Relaxed structures from a DFT study of gaseous WBr5; name: tungsten pentabromide

They can include metastable forms and fragments. An ion may have rearranged or come apart. Learned potentials proposed many of the starting structures.

The cation of WBr5 (5 Br and 1 W atoms, charge +1, singlet), relaxed in ωB97X-D3(BJ):
6
pbc="F F F"
W -0.001 0 -0.001
Br -1.41 -1.83 0.394
Br -1.425 1.384 1.309
Br 1.434 -1.385 -1.299
Br -0.373 1.372 -1.863
Br 1.775 0.459 1.459

The anion of WBr5 (5 Br and 1 W atoms, charge -1, triplet), relaxed in ωB97X-D3(BJ):
6
pbc="F F F"
W -0.002 -0.001 0
Br -1.686 -1.733 0.119
Br -1.47 1.525 1.376
Br 1.466 -1.526 -1.378
Br -0.03 1.605 -1.81
Br 1.721 0.13 1.694
